Relaxed structures: LaRh2Si2N

Biaxial strain was applied to LaRh2Si2N in the (100) plane. Positive strain is tensile. Indices refer to the conventional cell of the ordered crystal (I4/mmm). The atoms and the rest of the lattice relaxed, so that the only stress is the imposed one.

LaRh2Si2N (I4/mmm), relaxed in r2SCAN+SOC (our DFT code):
{"group": "I4/mmm", "cell": {"a": 4.027, "c": 11.729}, "sites": [["La", "2a", 0, 0, 0], ["N", "2b", 0, 0, 0.5], ["Rh", "4d", 0, 0.5, 0.25], ["Si", "4e", 0, 0, 0.3527]]}

LaRh2Si2N (I4/mmm), relaxed in OFR2 (VASP):
{"group": "I4/mmm", "cell": {"a": 4.002, "c": 11.763}, "sites": [["La", "2a", 0, 0, 0], ["N", "2b", 0, 0, 0.5], ["Rh", "4d", 0, 0.5, 0.25], ["Si", "4e", 0, 0, 0.3526]]}

LaRh2Si2N (I4/mmm), +1.5% biaxial strain in the (100) plane, relaxed in r2SCAN (our DFT code):
{"group": "Immm", "cell": {"a": 3.966, "b": 4.088, "c": 11.903}, "sites": [["La", "2a", 0, 0, 0], ["N", "2c", 0, 0, 0.5], ["Rh", "4j", 0, 0.5, 0.2521], ["Si", "4i", 0, 0, 0.3532]]}

LaRh2Si2N (I4/mmm), +1.5% biaxial strain in the (100) plane, relaxed in PBEsol (our DFT code):
{"group": "Immm", "cell": {"a": 3.932, "b": 4.056, "c": 11.913}, "sites": [["La", "2a", 0, 0, 0], ["N", "2c", 0, 0, 0.5], ["Rh", "4j", 0, 0.5, 0.2523], ["Si", "4i", 0, 0, 0.3534]]}

LaRh2Si2N (I4/mmm), +1.5% biaxial strain in the (100) plane, relaxed in r2SCAN+SOC (our DFT code):
{"group": "Immm", "cell": {"a": 3.966, "b": 4.087, "c": 11.905}, "sites": [["La", "2a", 0, 0, 0], ["N", "2c", 0, 0, 0.5], ["Rh", "4j", 0, 0.5, 0.2521], ["Si", "4i", 0, 0, 0.3532]]}

LaRh2Si2N (I4/mmm), +1.5% biaxial strain in the (100) plane, relaxed in OFR2 (VASP):
{"group": "Immm", "cell": {"a": 3.942, "b": 4.063, "c": 11.941}, "sites": [["La", "2a", 0, 0, 0], ["N", "2c", 0, 0, 0.5], ["Rh", "4j", 0, 0.5, 0.2523], ["Si", "4i", 0, 0, 0.3531]]}

LaRh2Si2N (I4/mmm), +1.5% biaxial strain in the (100) plane, relaxed in HSE06 (our DFT code):
{"group": "Immm", "cell": {"a": 3.957, "b": 4.08, "c": 11.811}, "sites": [["La", "2a", 0, 0, 0], ["N", "2c", 0, 0, 0.5], ["Rh", "4j", 0, 0.5, 0.2521], ["Si", "4i", 0, 0, 0.3526]]}

LaRh2Si2N (I4/mmm), +1.5% biaxial strain in the (100) plane, relaxed in HISS (our DFT code):
{"group": "Immm", "cell": {"a": 3.953, "b": 4.073, "c": 11.735}, "sites": [["La", "2a", 0, 0, 0], ["N", "2c", 0, 0, 0.5], ["Rh", "4j", 0, 0.5, 0.252], ["Si", "4i", 0, 0, 0.3524]]}

LaRh2Si2N (I4/mmm), +3% biaxial strain in the (100) plane, relaxed in r2SCAN (our DFT code):
{"group": "Immm", "cell": {"a": 3.907, "b": 4.148, "c": 12.079}, "sites": [["La", "2a", 0, 0, 0], ["N", "2c", 0, 0, 0.5], ["Rh", "4j", 0, 0.5, 0.2539], ["Si", "4i", 0, 0, 0.3536]]}

LaRh2Si2N (I4/mmm), +3% biaxial strain in the (100) plane, relaxed in PBEsol (our DFT code):
{"group": "Immm", "cell": {"a": 3.868, "b": 4.115, "c": 12.089}, "sites": [["La", "2a", 0, 0, 0], ["N", "2c", 0, 0, 0.5], ["Rh", "4j", 0, 0.5, 0.2545], ["Si", "4i", 0, 0, 0.3539]]}

LaRh2Si2N (I4/mmm), +3% biaxial strain in the (100) plane, relaxed in r2SCAN+SOC (our DFT code):
{"group": "Immm", "cell": {"a": 3.907, "b": 4.148, "c": 12.081}, "sites": [["La", "2a", 0, 0, 0], ["N", "2c", 0, 0, 0.5], ["Rh", "4j", 0, 0.5, 0.2539], ["Si", "4i", 0, 0, 0.3537]]}

LaRh2Si2N (I4/mmm), +3% biaxial strain in the (100) plane, relaxed in OFR2 (VASP):
{"group": "Immm", "cell": {"a": 3.881, "b": 4.123, "c": 12.117}, "sites": [["La", "2a", 0, 0, 0], ["N", "2c", 0, 0, 0.5], ["Rh", "4j", 0, 0.5, 0.2544], ["Si", "4i", 0, 0, 0.3535]]}

LaRh2Si2N (I4/mmm), +3% biaxial strain in the (100) plane, relaxed in HSE06 (our DFT code):
{"group": "Immm", "cell": {"a": 3.892, "b": 4.14, "c": 11.986}, "sites": [["La", "2a", 0, 0, 0], ["N", "2c", 0, 0, 0.5], ["Rh", "4j", 0, 0.5, 0.2541], ["Si", "4i", 0, 0, 0.3533]]}

LaRh2Si2N (I4/mmm), +3% biaxial strain in the (100) plane, relaxed in HISS (our DFT code):
{"group": "Immm", "cell": {"a": 3.889, "b": 4.133, "c": 11.908}, "sites": [["La", "2a", 0, 0, 0], ["N", "2c", 0, 0, 0.5], ["Rh", "4j", 0, 0.5, 0.2539], ["Si", "4i", 0, 0, 0.3532]]}

LaRh2Si2N (I4/mmm), +4.5% biaxial strain in the (100) plane, relaxed in r2SCAN (our DFT code):
{"group": "Immm", "cell": {"a": 3.843, "b": 4.209, "c": 12.255}, "sites": [["La", "2a", 0, 0, 0], ["N", "2c", 0, 0, 0.5], ["Rh", "4j", 0, 0.5, 0.2556], ["Si", "4i", 0, 0, 0.3542]]}

LaRh2Si2N (I4/mmm), +4.5% biaxial strain in the (100) plane, relaxed in PBEsol (our DFT code):
{"group": "Immm", "cell": {"a": 3.793, "b": 4.175, "c": 12.265}, "sites": [["La", "2a", 0, 0, 0], ["N", "2c", 0, 0, 0.5], ["Rh", "4j", 0, 0.5, 0.2567], ["Si", "4i", 0, 0, 0.3547]]}

LaRh2Si2N (I4/mmm), +4.5% biaxial strain in the (100) plane, relaxed in r2SCAN+SOC (our DFT code):
{"group": "Immm", "cell": {"a": 3.843, "b": 4.208, "c": 12.257}, "sites": [["La", "2a", 0, 0, 0], ["N", "2c", 0, 0, 0.5], ["Rh", "4j", 0, 0.5, 0.2556], ["Si", "4i", 0, 0, 0.3542]]}

LaRh2Si2N (I4/mmm), +4.5% biaxial strain in the (100) plane, relaxed in OFR2 (VASP):
{"group": "Immm", "cell": {"a": 3.812, "b": 4.183, "c": 12.294}, "sites": [["La", "2a", 0, 0, 0], ["N", "2c", 0, 0, 0.5], ["Rh", "4j", 0, 0.5, 0.2564], ["Si", "4i", 0, 0, 0.3541]]}

LaRh2Si2N (I4/mmm), +4.5% biaxial strain in the (100) plane, relaxed in HSE06 (our DFT code):
{"group": "Immm", "cell": {"a": 3.829, "b": 4.2, "c": 12.16}, "sites": [["La", "2a", 0, 0, 0], ["N", "2c", 0, 0, 0.5], ["Rh", "4j", 0, 0.5, 0.2557], ["Si", "4i", 0, 0, 0.3539]]}

LaRh2Si2N (I4/mmm), +4.5% biaxial strain in the (100) plane, relaxed in HISS (our DFT code):
{"group": "Immm", "cell": {"a": 3.826, "b": 4.193, "c": 12.082}, "sites": [["La", "2a", 0, 0, 0], ["N", "2c", 0, 0, 0.5], ["Rh", "4j", 0, 0.5, 0.2554], ["Si", "4i", 0, 0, 0.3537]]}

LaRh2Si2N (I4/mmm), +4.5% biaxial strain in the (100) plane, other dimensions held, relaxed in r2SCAN (our DFT code):
{"group": "Immm", "cell": {"a": 4.027, "b": 4.209, "c": 12.255}, "sites": [["La", "2a", 0, 0, 0], ["N", "2c", 0, 0, 0.5], ["Rh", "4j", 0, 0.5, 0.2523], ["Si", "4i", 0, 0, 0.3532]]}

LaRh2Si2N (I4/mmm), +4.5% biaxial strain in the (100) plane, other dimensions held, relaxed in PBEsol (our DFT code):
{"group": "Immm", "cell": {"a": 3.996, "b": 4.175, "c": 12.265}, "sites": [["La", "2a", 0, 0, 0], ["N", "2c", 0, 0, 0.5], ["Rh", "4j", 0, 0.5, 0.2526], ["Si", "4i", 0, 0, 0.3532]]}

LaRh2Si2N (I4/mmm), +4.5% biaxial strain in the (100) plane, other dimensions held, relaxed in r2SCAN+SOC (our DFT code):
{"group": "Immm", "cell": {"a": 4.027, "b": 4.208, "c": 12.257}, "sites": [["La", "2a", 0, 0, 0], ["N", "2c", 0, 0, 0.5], ["Rh", "4j", 0, 0.5, 0.2523], ["Si", "4i", 0, 0, 0.3532]]}

LaRh2Si2N (I4/mmm), +4.5% biaxial strain in the (100) plane, other dimensions held, relaxed in OFR2 (VASP):
{"group": "Immm", "cell": {"a": 4.003, "b": 4.183, "c": 12.294}, "sites": [["La", "2a", 0, 0, 0], ["N", "2c", 0, 0, 0.5], ["Rh", "4j", 0, 0.5, 0.2526], ["Si", "4i", 0, 0, 0.3529]]}

LaRh2Si2N (I4/mmm), +4.5% biaxial strain in the (100) plane, other dimensions held, relaxed in HSE06 (our DFT code):
{"group": "Immm", "cell": {"a": 4.02, "b": 4.2, "c": 12.16}, "sites": [["La", "2a", 0, 0, 0], ["N", "2c", 0, 0, 0.5], ["Rh", "4j", 0, 0.5, 0.2524], ["Si", "4i", 0, 0, 0.3527]]}

LaRh2Si2N (I4/mmm), +4.5% biaxial strain in the (100) plane, other dimensions held, relaxed in HISS (our DFT code):
{"group": "Immm", "cell": {"a": 4.013, "b": 4.193, "c": 12.082}, "sites": [["La", "2a", 0, 0, 0], ["N", "2c", 0, 0, 0.5], ["Rh", "4j", 0, 0.5, 0.2523], ["Si", "4i", 0, 0, 0.3526]]}
